Relaxed structures from a DFT study of Se on Cu's site at the coherent twin boundary on (111) in Cu (Fm-3m)

They can include metastable forms and reference structures, such as a clean host or a free molecule. Learned potentials proposed many of the starting structures, and made any amorphous part.

A guest at one site (Cu191Se), relaxed in r2SCAN:
192
Lattice="7.5852 -4.3793 0 0 8.7586 0 0 0 33.0426" pbc="T T T"
Cu 5.057 -2.92 2.038
Cu 1.265 -0.73 2.034
Cu 3.792 -0.73 2.034
Cu 6.319 -0.729 2.039
Cu 0 1.461 2.034
Cu 2.528 1.46 2.026
Cu 5.057 1.461 2.034
Cu 1.263 3.649 2.034
Cu 3.794 3.649 2.034
Cu 6.323 3.651 2.039
Cu 0 5.839 2.038
Cu 2.528 5.837 2.039
Cu 6.321 -3.647 4.1
Cu 5.054 -1.461 4.1
Cu 7.578 -1.455 4.092
Cu 1.262 0.729 4.09
Cu 3.794 0.729 4.09
Cu 6.321 0.732 4.1
Cu 2.528 2.922 4.09
Cu 5.064 2.924 4.092
Cu 1.262 5.108 4.1
Cu 3.795 5.108 4.1
Cu 0.002 7.298 4.1
Cu 2.528 7.29 4.092
Cu 2.528 -0.033 6.122
Cu 1.235 2.206 6.122
Cu 3.821 2.206 6.122
Cu 6.317 -2.189 6.165
Cu 5.066 -0.005 6.162
Cu 7.582 0.003 6.165
Cu 6.325 2.191 6.165
Cu 2.528 4.39 6.162
Cu 5.06 4.383 6.165
Cu 7.576 4.374 6.162
Cu 1.263 6.565 6.165
Cu 3.794 6.565 6.165
Cu 5.057 -2.92 8.255
Cu 7.528 -2.917 8.255
Cu 3.819 -0.781 8.255
Cu 6.32 -0.729 8.255
Se 2.528 1.46 8.255
Cu 5.114 1.462 8.255
Cu 1.234 3.698 8.255
Cu 3.823 3.698 8.255
Cu 6.322 3.65 8.255
Cu 0 5.839 8.255
Cu 2.528 5.837 8.255
Cu 1.237 7.978 8.255
Cu 6.317 -2.189 10.345
Cu 5.066 -0.005 10.348
Cu 7.582 0.003 10.345
Cu 6.325 2.191 10.345
Cu 2.528 4.39 10.348
Cu 5.06 4.383 10.345
Cu 7.576 4.374 10.348
Cu 1.263 6.565 10.345
Cu 3.794 6.565 10.345
Cu 2.528 -0.033 10.388
Cu 1.235 2.206 10.388
Cu 3.821 2.206 10.388
Cu 6.321 -3.647 12.41
Cu 5.054 -1.461 12.41
Cu 7.578 -1.455 12.418
Cu 1.262 0.729 12.42
Cu 3.794 0.729 12.42
Cu 6.321 0.732 12.41
Cu 2.528 2.922 12.42
Cu 5.064 2.924 12.418
Cu 1.262 5.108 12.41
Cu 3.795 5.108 12.41
Cu 0.002 7.298 12.41
Cu 2.528 7.29 12.418
Cu 5.057 -2.92 14.472
Cu 1.265 -0.73 14.476
Cu 3.792 -0.73 14.476
Cu 6.319 -0.729 14.471
Cu 0 1.461 14.476
Cu 2.528 1.46 14.484
Cu 5.057 1.461 14.476
Cu 1.263 3.649 14.476
Cu 3.794 3.649 14.476
Cu 6.323 3.651 14.471
Cu 0 5.839 14.472
Cu 2.528 5.837 14.471
Cu 6.32 -2.188 16.533
Cu 0 0 16.534
Cu 2.528 -0.001 16.538
Cu 5.057 0 16.534
Cu 7.584 0 16.533
Cu 1.263 2.19 16.538
Cu 3.794 2.19 16.538
Cu 6.322 2.191 16.533
Cu 2.528 4.379 16.534
Cu 5.058 4.38 16.533
Cu 1.265 6.567 16.533
Cu 3.792 6.567 16.533
Cu 6.321 -3.649 18.594
Cu 5.056 -1.46 18.594
Cu 7.584 -1.459 18.594
Cu 1.263 0.729 18.595
Cu 3.793 0.729 18.595
Cu 6.321 0.731 18.594
Cu 2.528 2.921 18.595
Cu 5.058 2.92 18.594
Cu 1.263 5.109 18.594
Cu 3.793 5.109 18.594
Cu 0.001 7.298 18.594
Cu 2.528 7.297 18.594
Cu 5.057 -2.92 20.655
Cu 1.264 -0.73 20.654
Cu 3.793 -0.73 20.654
Cu 6.321 -0.73 20.653
Cu 0 1.46 20.654
Cu 2.528 1.46 20.652
Cu 5.057 1.46 20.654
Cu 1.264 3.65 20.654
Cu 3.793 3.65 20.654
Cu 6.321 3.65 20.653
Cu 0 5.839 20.655
Cu 2.528 5.839 20.653
Cu 3.792 -2.19 22.713
Cu 6.321 -2.189 22.713
Cu 2.528 0 22.711
Cu 5.058 -0.001 22.712
Cu 1.264 2.19 22.711
Cu 3.793 2.19 22.711
Cu 6.321 2.19 22.713
Cu 0 4.379 22.713
Cu 2.528 4.38 22.712
Cu 5.057 4.379 22.713
Cu 7.584 4.379 22.712
Cu 1.265 6.569 22.713
Cu 6.321 -3.65 24.776
Cu 2.528 -1.459 24.776
Cu 5.057 -1.46 24.776
Cu 1.264 0.73 24.776
Cu 3.793 0.73 24.776
Cu 6.321 0.73 24.776
Cu 0 2.919 24.776
Cu 2.528 2.92 24.776
Cu 5.056 2.919 24.776
Cu 1.264 5.11 24.776
Cu 3.793 5.11 24.776
Cu -0.001 7.299 24.776
Cu 3.792 -2.19 26.84
Cu 6.321 -2.189 26.84
Cu 2.528 0 26.842
Cu 5.058 -0.001 26.841
Cu 1.264 2.19 26.842
Cu 3.793 2.19 26.842
Cu 6.321 2.19 26.84
Cu 0 4.379 26.84
Cu 2.528 4.38 26.841
Cu 5.057 4.379 26.84
Cu 7.584 4.379 26.841
Cu 1.265 6.569 26.84
Cu 5.057 -2.92 28.898
Cu 1.264 -0.73 28.899
Cu 3.793 -0.73 28.899
Cu 6.321 -0.73 28.9
Cu 0 1.46 28.899
Cu 2.528 1.46 28.9
Cu 5.057 1.46 28.899
Cu 1.264 3.65 28.899
Cu 3.793 3.65 28.899
Cu 6.321 3.65 28.9
Cu 0 5.839 28.898
Cu 2.528 5.839 28.9
Cu 6.321 -3.649 30.959
Cu 5.056 -1.46 30.959
Cu 7.584 -1.459 30.958
Cu 1.263 0.729 30.958
Cu 3.793 0.729 30.958
Cu 6.321 0.731 30.959
Cu 2.528 2.921 30.958
Cu 5.058 2.92 30.958
Cu 1.263 5.109 30.959
Cu 3.793 5.109 30.959
Cu 0.001 7.298 30.959
Cu 2.528 7.297 30.958
Cu 6.32 -2.188 33.02
Cu 0 0 33.019
Cu 2.528 -0.001 33.014
Cu 5.057 0 33.019
Cu 7.584 0 33.02
Cu 1.263 2.19 33.014
Cu 3.794 2.19 33.014
Cu 6.322 2.191 33.02
Cu 2.528 4.379 33.019
Cu 5.058 4.38 33.02
Cu 1.265 6.567 33.02
Cu 3.792 6.567 33.02

A guest at one site (Cu191Se), relaxed in r2SCAN:
192
Lattice="7.5852 -4.3793 0 0 8.7586 0 0 0 33.0426" pbc="T T T"
Cu 5.048 -2.914 2.027
Cu 1.266 -0.731 2.024
Cu 3.793 -0.727 2.036
Cu 6.318 -0.731 2.036
Cu 0 1.462 2.024
Cu 2.537 1.465 2.027
Cu 5.059 1.458 2.036
Cu 1.267 3.649 2.036
Cu 6.319 3.648 2.024
Cu 3.792 3.652 2.036
Cu 0 5.829 2.027
Cu 2.526 5.837 2.036
Cu 6.292 -3.633 4.054
Cu 2.539 -1.466 4.094
Cu 5.055 -1.457 4.105
Cu 1.293 0.746 4.054
Cu 3.796 0.73 4.105
Cu 6.319 0.727 4.105
Cu 0 2.932 4.094
Cu 2.53 2.922 4.105
Cu 5.046 2.913 4.094
Cu 1.266 5.106 4.105
Cu 3.789 5.109 4.105
Cu 0 7.266 4.054
Cu 3.792 -2.189 6.187
Cu 6.292 -2.142 6.187
Se 0 0 6.2
Cu 2.584 0.001 6.187
Cu 5.057 0 6.187
Cu 6.294 2.141 6.187
Cu 1.293 2.237 6.187
Cu 3.793 2.19 6.187
Cu 0 4.378 6.187
Cu 2.528 4.379 6.187
Cu 5.001 4.38 6.187
Cu 1.291 6.52 6.187
Cu 5.044 -2.912 8.287
Cu 1.293 -0.746 8.327
Cu 3.796 -0.729 8.274
Cu 6.318 -0.727 8.274
Cu 0 1.493 8.327
Cu 2.541 1.467 8.287
Cu 5.056 1.456 8.274
Cu 6.292 3.633 8.327
Cu 1.267 3.652 8.274
Cu 3.789 3.65 8.274
Cu 0 5.825 8.287
Cu 2.529 5.836 8.274
Cu 5.057 0 10.346
Cu 2.528 4.379 10.346
Cu 3.785 -2.185 10.353
Cu 6.314 -2.189 10.353
Cu 0 0 10.357
Cu 2.533 0.006 10.353
Cu 1.272 2.19 10.353
Cu 3.8 2.194 10.353
Cu 6.324 2.183 10.353
Cu 0 4.371 10.353
Cu 5.052 4.385 10.353
Cu 1.261 6.562 10.353
Cu 6.321 -3.649 12.415
Cu 2.526 -1.458 12.411
Cu 5.056 -1.46 12.409
Cu 1.264 0.73 12.415
Cu 3.793 0.73 12.409
Cu 6.321 0.729 12.409
Cu 0 2.916 12.411
Cu 2.529 2.92 12.409
Cu 5.059 2.921 12.411
Cu 1.264 5.108 12.409
Cu 3.792 5.11 12.409
Cu 0 7.299 12.415
Cu 5.056 -2.919 14.471
Cu 1.264 -0.73 14.474
Cu 3.793 -0.73 14.468
Cu 6.321 -0.73 14.468
Cu 0 1.46 14.474
Cu 2.529 1.46 14.471
Cu 5.057 1.46 14.468
Cu 1.264 3.65 14.468
Cu 3.793 3.649 14.468
Cu 6.321 3.649 14.474
Cu 0 5.838 14.471
Cu 2.529 5.839 14.468
Cu 3.792 -2.189 16.529
Cu 6.32 -2.188 16.53
Cu 0 0 16.532
Cu 2.53 0 16.53
Cu 5.057 0 16.528
Cu 1.265 2.191 16.53
Cu 3.793 2.19 16.529
Cu 6.32 2.188 16.53
Cu 0 4.379 16.529
Cu 2.528 4.379 16.528
Cu 5.055 4.379 16.53
Cu 1.265 6.568 16.53
Cu 6.32 -3.649 18.588
Cu 2.529 -1.46 18.59
Cu 5.056 -1.46 18.589
Cu 1.265 0.73 18.588
Cu 3.793 0.73 18.589
Cu 6.321 0.729 18.589
Cu 0 2.92 18.59
Cu 2.529 2.92 18.589
Cu 5.056 2.919 18.59
Cu 1.264 5.108 18.589
Cu 3.792 5.11 18.589
Cu 0 7.298 18.588
Cu 5.056 -2.919 20.648
Cu 1.264 -0.73 20.647
Cu 3.793 -0.73 20.649
Cu 6.321 -0.73 20.649
Cu 0 1.46 20.647
Cu 2.529 1.46 20.648
Cu 5.056 1.46 20.649
Cu 1.264 3.65 20.649
Cu 3.792 3.649 20.649
Cu 6.321 3.65 20.647
Cu 0 5.838 20.648
Cu 2.529 5.839 20.649
Cu 3.793 -2.19 22.707
Cu 6.321 -2.19 22.707
Cu 0 0 22.708
Cu 2.528 0 22.707
Cu 5.057 0 22.707
Cu 1.265 2.189 22.707
Cu 3.792 2.19 22.707
Cu 6.321 2.189 22.707
Cu 0 4.38 22.707
Cu 2.528 4.379 22.707
Cu 5.057 4.38 22.707
Cu 1.264 6.569 22.707
Cu 6.32 -3.649 24.772
Cu 2.529 -1.46 24.771
Cu 5.057 -1.46 24.771
Cu 1.265 0.73 24.772
Cu 3.792 0.73 24.771
Cu 6.321 0.73 24.771
Cu 0 2.921 24.771
Cu 2.529 2.919 24.771
Cu 5.056 2.919 24.771
Cu 1.264 5.109 24.771
Cu 3.793 5.11 24.771
Cu 0 7.298 24.772
Cu 3.793 -2.19 26.836
Cu 6.321 -2.189 26.835
Cu 0 0 26.837
Cu 2.529 0 26.835
Cu 5.057 0 26.834
Cu 1.265 2.19 26.835
Cu 3.793 2.19 26.836
Cu 6.321 2.189 26.835
Cu 0 4.379 26.836
Cu 2.528 4.379 26.834
Cu 5.056 4.38 26.835
Cu 1.264 6.568 26.835
Cu 5.055 -2.919 28.894
Cu 1.265 -0.73 28.893
Cu 3.793 -0.729 28.894
Cu 6.32 -0.73 28.894
Cu 0 1.46 28.893
Cu 2.53 1.461 28.894
Cu 5.057 1.459 28.894
Cu 1.265 3.649 28.894
Cu 6.32 3.649 28.893
Cu 3.792 3.65 28.894
Cu 0 5.838 28.894
Cu 2.528 5.838 28.894
Cu 6.32 -3.649 30.95
Cu 2.528 -1.459 30.953
Cu 5.055 -1.46 30.955
Cu 1.265 0.731 30.95
Cu 3.794 0.731 30.955
Cu 6.322 0.728 30.955
Cu 0 2.919 30.953
Cu 2.53 2.92 30.955
Cu 5.058 2.92 30.953
Cu 1.263 5.107 30.955
Cu 3.791 5.111 30.955
Cu 0 7.298 30.95
Cu 3.789 -2.188 33.017
Cu 6.32 -2.19 33.012
Cu 0 0 33.003
Cu 2.529 0.001 33.012
Cu 5.057 0 33.014
Cu 1.265 2.19 33.012
Cu 3.796 2.192 33.017
Cu 6.322 2.189 33.012
Cu 0 4.375 33.017
Cu 2.528 4.379 33.014
Cu 5.056 4.38 33.012
Cu 1.264 6.568 33.012

A guest at one site (Cu191Se), relaxed in r2SCAN:
192
Lattice="7.5852 -4.3793 0 0 8.7586 0 0 0 33.0426" pbc="T T T"
Cu 7.556 -2.903 1.988
Cu 3.804 -0.736 2.029
Cu 6.319 -0.727 2.04
Cu 2.558 1.477 1.988
Cu 5.06 1.46 2.04
Cu 7.583 1.457 2.04
Cu 6.31 3.643 2.029
Cu 1.264 3.662 2.029
Cu 3.794 3.653 2.04
Cu 2.53 5.836 2.04
Cu 5.053 5.839 2.04
Cu 1.264 7.995 1.988
Cu 5.056 -1.459 4.123
Cu 7.557 -1.412 4.123
Se 1.264 0.73 4.125
Cu 3.848 0.73 4.123
Cu 6.321 0.73 4.123
Cu 5.058 2.92 4.123
Cu 7.558 2.871 4.123
Cu 2.557 2.967 4.123
Cu 1.264 5.108 4.123
Cu 3.793 5.109 4.123
Cu 6.265 5.11 4.123
Cu 2.556 7.25 4.123
Cu 6.309 -2.183 6.216
Cu 5.06 0.001 6.205
Cu 7.583 0.003 6.205
Cu 3.805 2.197 6.216
Cu 6.32 2.186 6.205
Cu 2.531 4.382 6.205
Cu 5.053 4.38 6.205
Cu 1.264 6.555 6.216
Cu 3.794 6.566 6.205
Cu 2.558 -0.017 6.256
Cu 1.264 2.224 6.256
Cu 7.556 4.362 6.256
Cu 7.583 -2.918 8.289
Cu 3.8 -0.734 8.288
Cu 6.322 -0.727 8.279
Cu 2.531 1.461 8.289
Cu 5.058 1.457 8.279
Cu 7.582 1.46 8.279
Cu 6.313 3.645 8.288
Cu 1.264 3.658 8.288
Cu 3.791 3.652 8.279
Cu 2.531 5.839 8.279
Cu 5.055 5.837 8.279
Cu 1.264 8.026 8.289
Cu 3.791 -2.19 10.348
Cu 6.32 -2.189 10.345
Cu 5.056 0.001 10.348
Cu 3.794 2.19 10.345
Cu 6.322 2.19 10.348
Cu -0.001 4.378 10.348
Cu 2.529 4.378 10.348
Cu 5.057 4.38 10.348
Cu 1.264 6.568 10.345
Cu 0 0 10.352
Cu 2.529 0 10.352
Cu 1.264 2.19 10.352
Cu 6.321 -3.649 12.408
Cu 2.528 -1.46 12.408
Cu 5.056 -1.459 12.406
Cu 1.264 0.73 12.41
Cu 3.793 0.731 12.408
Cu 6.321 0.73 12.404
Cu -0.001 2.919 12.408
Cu 2.529 2.919 12.408
Cu 5.057 2.92 12.406
Cu 1.264 5.109 12.406
Cu 3.793 5.109 12.404
Cu 0.001 7.298 12.408
Cu 5.056 -2.92 14.466
Cu 1.264 -0.731 14.467
Cu 3.793 -0.73 14.466
Cu 6.321 -0.729 14.466
Cu -0.001 1.46 14.467
Cu 2.529 1.46 14.467
Cu 5.057 1.46 14.466
Cu 1.264 3.65 14.466
Cu 3.793 3.65 14.466
Cu 6.32 3.649 14.466
Cu 0 5.839 14.466
Cu 2.529 5.839 14.466
Cu 3.793 -2.19 16.526
Cu 6.321 -2.189 16.525
Cu -0.001 0 16.526
Cu 2.529 0 16.526
Cu 5.057 -0.001 16.526
Cu 1.264 2.19 16.526
Cu 3.793 2.19 16.525
Cu 6.32 2.19 16.526
Cu 0 4.38 16.526
Cu 2.528 4.38 16.526
Cu 5.056 4.379 16.526
Cu 1.264 6.569 16.525
Cu 6.32 -3.649 18.584
Cu 2.528 -1.46 18.584
Cu 5.057 -1.46 18.585
Cu 1.264 0.73 18.584
Cu 3.793 0.73 18.584
Cu 6.321 0.73 18.586
Cu -0.001 2.92 18.584
Cu 2.529 2.92 18.584
Cu 5.056 2.919 18.585
Cu 1.264 5.11 18.585
Cu 3.793 5.109 18.586
Cu 0 7.298 18.584
Cu 5.057 -2.919 20.644
Cu 1.264 -0.73 20.644
Cu 3.793 -0.73 20.643
Cu 6.32 -0.73 20.644
Cu 0 1.46 20.644
Cu 2.529 1.46 20.644
Cu 5.057 1.46 20.644
Cu 1.264 3.65 20.643
Cu 3.793 3.649 20.644
Cu 6.32 3.649 20.643
Cu 0 5.839 20.644
Cu 2.528 5.839 20.644
Cu 3.793 -2.189 22.702
Cu 6.32 -2.189 22.703
Cu 0 0 22.703
Cu 2.528 0 22.703
Cu 5.057 0 22.702
Cu 1.264 2.19 22.703
Cu 3.794 2.19 22.703
Cu 6.321 2.19 22.702
Cu 0 4.379 22.702
Cu 2.528 4.379 22.702
Cu 5.057 4.379 22.702
Cu 1.264 6.568 22.703
Cu 6.321 -3.649 24.766
Cu 5.056 -1.459 24.767
Cu 7.584 -1.46 24.766
Cu 1.264 0.73 24.768
Cu 3.793 0.731 24.766
Cu 6.321 0.73 24.765
Cu 2.529 2.92 24.766
Cu 5.058 2.92 24.767
Cu 1.264 5.108 24.767
Cu 3.793 5.109 24.765
Cu 0 7.298 24.766
Cu 2.528 7.298 24.766
Cu 6.319 -2.189 26.83
Cu 0 0 26.829
Cu 2.529 0 26.829
Cu 5.057 0.001 26.831
Cu 7.584 0 26.831
Cu 1.264 2.19 26.829
Cu 3.794 2.191 26.83
Cu 6.322 2.189 26.831
Cu 2.529 4.379 26.831
Cu 5.057 4.38 26.831
Cu 1.264 6.567 26.83
Cu 3.792 6.568 26.831
Cu 5.056 -2.918 28.891
Cu 7.584 -2.919 28.886
Cu 3.792 -0.729 28.889
Cu 6.319 -0.73 28.891
Cu 2.529 1.46 28.886
Cu 5.058 1.461 28.891
Cu 1.264 3.648 28.889
Cu 3.795 3.65 28.891
Cu 6.322 3.65 28.889
Cu 0.001 5.837 28.891
Cu 2.528 5.837 28.891
Cu 1.264 8.027 28.886
Cu 6.321 -3.648 30.947
Cu 7.584 -1.46 30.947
Cu 1.264 0.73 30.939
Cu 3.793 0.731 30.947
Cu 2.53 2.919 30.947
Cu 0.001 7.298 30.947
Cu 2.528 7.298 30.947
Cu 5.053 -1.458 30.953
Cu 6.321 0.73 30.95
Cu 5.06 2.922 30.953
Cu 1.264 5.105 30.953
Cu 3.793 5.109 30.95
Cu 6.312 -2.184 33.004
Cu 2.53 -0.001 33.001
Cu 5.057 0.003 33.014
Cu 7.582 -0.001 33.014
Cu 1.264 2.192 33.001
Cu 3.802 2.195 33.004
Cu 6.324 2.188 33.014
Cu 2.531 4.378 33.014
Cu 5.056 4.383 33.014
Cu 7.583 4.378 33.001
Cu 1.264 6.558 33.004
Cu 3.79 6.567 33.014

A guest at one site (Cu191Se), relaxed in r2SCAN:
192
Lattice="7.5852 -4.3793 0 0 8.7586 0 0 0 33.0426" pbc="T T T"
Cu 5.057 -2.92 2.059
Cu 7.53 -2.92 2.059
Cu 3.82 -0.778 2.059
Cu 6.321 -0.73 2.059
Se 2.528 1.46 2.058
Cu 5.112 1.46 2.059
Cu 6.321 3.649 2.059
Cu 1.236 3.698 2.059
Cu 3.82 3.698 2.059
Cu 0 5.839 2.059
Cu 2.528 5.839 2.059
Cu 1.236 7.981 2.059
Cu 5.058 -1.463 4.141
Cu 6.325 0.73 4.141
Cu 7.584 2.916 4.141
Cu 1.262 5.112 4.141
Cu 3.795 5.112 4.141
Cu 6.317 5.109 4.141
Cu 7.574 -1.453 4.152
Cu 1.235 0.713 4.194
Cu 3.822 0.713 4.194
Cu 5.068 2.926 4.152
Cu 2.528 2.953 4.194
Cu 2.528 7.286 4.152
Cu 3.796 -2.189 6.209
Cu 6.32 -2.193 6.209
Cu 2.528 -0.002 6.222
Cu 5.066 -0.005 6.219
Cu 1.262 2.191 6.222
Cu 3.795 2.191 6.222
Cu 6.322 2.186 6.209
Cu 0.002 4.381 6.209
Cu 2.528 4.39 6.219
Cu 5.054 4.381 6.209
Cu 7.576 4.374 6.219
Cu 1.261 6.57 6.209
Cu 5.057 -2.92 8.278
Cu 1.263 -0.73 8.281
Cu 3.793 -0.73 8.281
Cu 6.323 -0.731 8.275
Cu 0 1.459 8.281
Cu 2.528 1.46 8.289
Cu 5.057 1.459 8.281
Cu 1.265 3.65 8.281
Cu 3.792 3.65 8.281
Cu 6.318 3.648 8.275
Cu 0 5.839 8.278
Cu 2.528 5.842 8.275
Cu 6.32 -2.189 10.342
Cu -0.001 0 10.343
Cu 2.528 -0.001 10.347
Cu 5.057 0 10.343
Cu 7.584 0 10.342
Cu 1.263 2.19 10.347
Cu 3.794 2.19 10.347
Cu 6.322 2.191 10.342
Cu 2.528 4.38 10.343
Cu 5.058 4.38 10.342
Cu 1.265 6.568 10.342
Cu 3.792 6.568 10.342
Cu 6.321 -3.649 12.402
Cu 5.056 -1.46 12.402
Cu 7.584 -1.459 12.402
Cu 1.264 0.73 12.403
Cu 3.793 0.73 12.403
Cu 6.321 0.731 12.402
Cu 2.528 2.92 12.403
Cu 5.058 2.92 12.402
Cu 1.264 5.109 12.402
Cu 3.793 5.109 12.402
Cu 0.001 7.298 12.402
Cu 2.528 7.297 12.402
Cu 5.057 -2.92 14.463
Cu 1.264 -0.73 14.462
Cu 3.793 -0.73 14.462
Cu 6.321 -0.73 14.461
Cu 0 1.46 14.462
Cu 2.528 1.46 14.46
Cu 5.057 1.46 14.462
Cu 1.264 3.65 14.462
Cu 3.793 3.65 14.462
Cu 6.321 3.65 14.461
Cu 0 5.839 14.463
Cu 2.528 5.839 14.461
Cu 3.792 -2.19 16.521
Cu 6.321 -2.189 16.521
Cu 2.528 0 16.52
Cu 5.058 -0.001 16.521
Cu 1.264 2.19 16.52
Cu 3.793 2.19 16.52
Cu 6.321 2.19 16.521
Cu 0 4.379 16.521
Cu 2.528 4.38 16.521
Cu 5.057 4.379 16.521
Cu 7.584 4.379 16.521
Cu 1.265 6.569 16.521
Cu 6.321 -3.65 18.58
Cu 2.528 -1.46 18.58
Cu 5.057 -1.46 18.58
Cu 1.264 0.73 18.58
Cu 3.793 0.73 18.58
Cu 6.321 0.729 18.58
Cu 0 2.92 18.58
Cu 2.528 2.92 18.58
Cu 5.057 2.92 18.58
Cu 1.265 5.11 18.58
Cu 3.792 5.11 18.58
Cu -0.001 7.299 18.58
Cu 5.057 -2.92 20.638
Cu 7.584 -2.919 20.639
Cu 3.793 -0.731 20.639
Cu 6.321 -0.73 20.639
Cu 2.528 1.46 20.64
Cu 5.058 1.46 20.639
Cu 6.321 3.649 20.639
Cu 1.264 3.65 20.639
Cu 3.793 3.65 20.639
Cu 0 5.839 20.638
Cu 2.528 5.839 20.639
Cu 1.264 8.028 20.639
Cu 6.32 -2.189 22.697
Cu 0 0 22.698
Cu 2.528 -0.001 22.698
Cu 5.057 0 22.698
Cu 7.584 0 22.697
Cu 1.263 2.19 22.698
Cu 3.793 2.19 22.698
Cu 6.322 2.19 22.697
Cu 2.528 4.38 22.698
Cu 5.058 4.38 22.697
Cu 1.264 6.568 22.697
Cu 3.792 6.568 22.697
Cu 6.321 -3.648 24.762
Cu 5.055 -1.46 24.762
Cu 7.583 -1.459 24.761
Cu 1.264 0.73 24.761
Cu 3.793 0.73 24.761
Cu 6.321 0.731 24.762
Cu 2.528 2.92 24.761
Cu 5.059 2.921 24.761
Cu 1.263 5.108 24.762
Cu 3.794 5.108 24.762
Cu 0.001 7.298 24.762
Cu 2.528 7.297 24.761
Cu 6.32 -2.188 26.828
Cu 0.001 0.001 26.825
Cu 2.528 -0.001 26.823
Cu 5.056 0.001 26.825
Cu 7.583 0 26.828
Cu 1.263 2.19 26.823
Cu 3.794 2.19 26.823
Cu 6.322 2.191 26.828
Cu 2.528 4.378 26.825
Cu 5.059 4.38 26.828
Cu 1.265 6.567 26.828
Cu 3.792 6.567 26.828
Cu 5.057 -2.92 28.886
Cu 1.265 -0.731 28.883
Cu 3.792 -0.731 28.883
Cu 6.317 -0.728 28.889
Cu 0 1.461 28.883
Cu 2.528 1.46 28.875
Cu 5.057 1.461 28.883
Cu 1.263 3.649 28.883
Cu 3.794 3.649 28.883
Cu 6.324 3.651 28.889
Cu 0 5.839 28.886
Cu 2.528 5.835 28.889
Cu 6.321 -3.646 30.95
Cu 5.054 -1.462 30.95
Cu 7.576 -1.454 30.941
Cu 1.262 0.729 30.937
Cu 3.795 0.729 30.937
Cu 6.321 0.733 30.95
Cu 2.528 2.922 30.937
Cu 5.066 2.925 30.941
Cu 1.261 5.108 30.95
Cu 3.796 5.108 30.95
Cu 0.003 7.297 30.95
Cu 2.528 7.288 30.941
Cu 6.317 -2.19 33.018
Cu 2.528 -0.034 32.966
Cu 5.068 -0.007 33.008
Cu 7.584 0.003 33.018
Cu 1.235 2.207 32.966
Cu 3.822 2.207 32.966
Cu 6.325 2.189 33.018
Cu 2.528 4.392 33.008
Cu 5.058 4.383 33.018
Cu 7.574 4.373 33.008
Cu 1.262 6.566 33.018
Cu 3.795 6.566 33.018
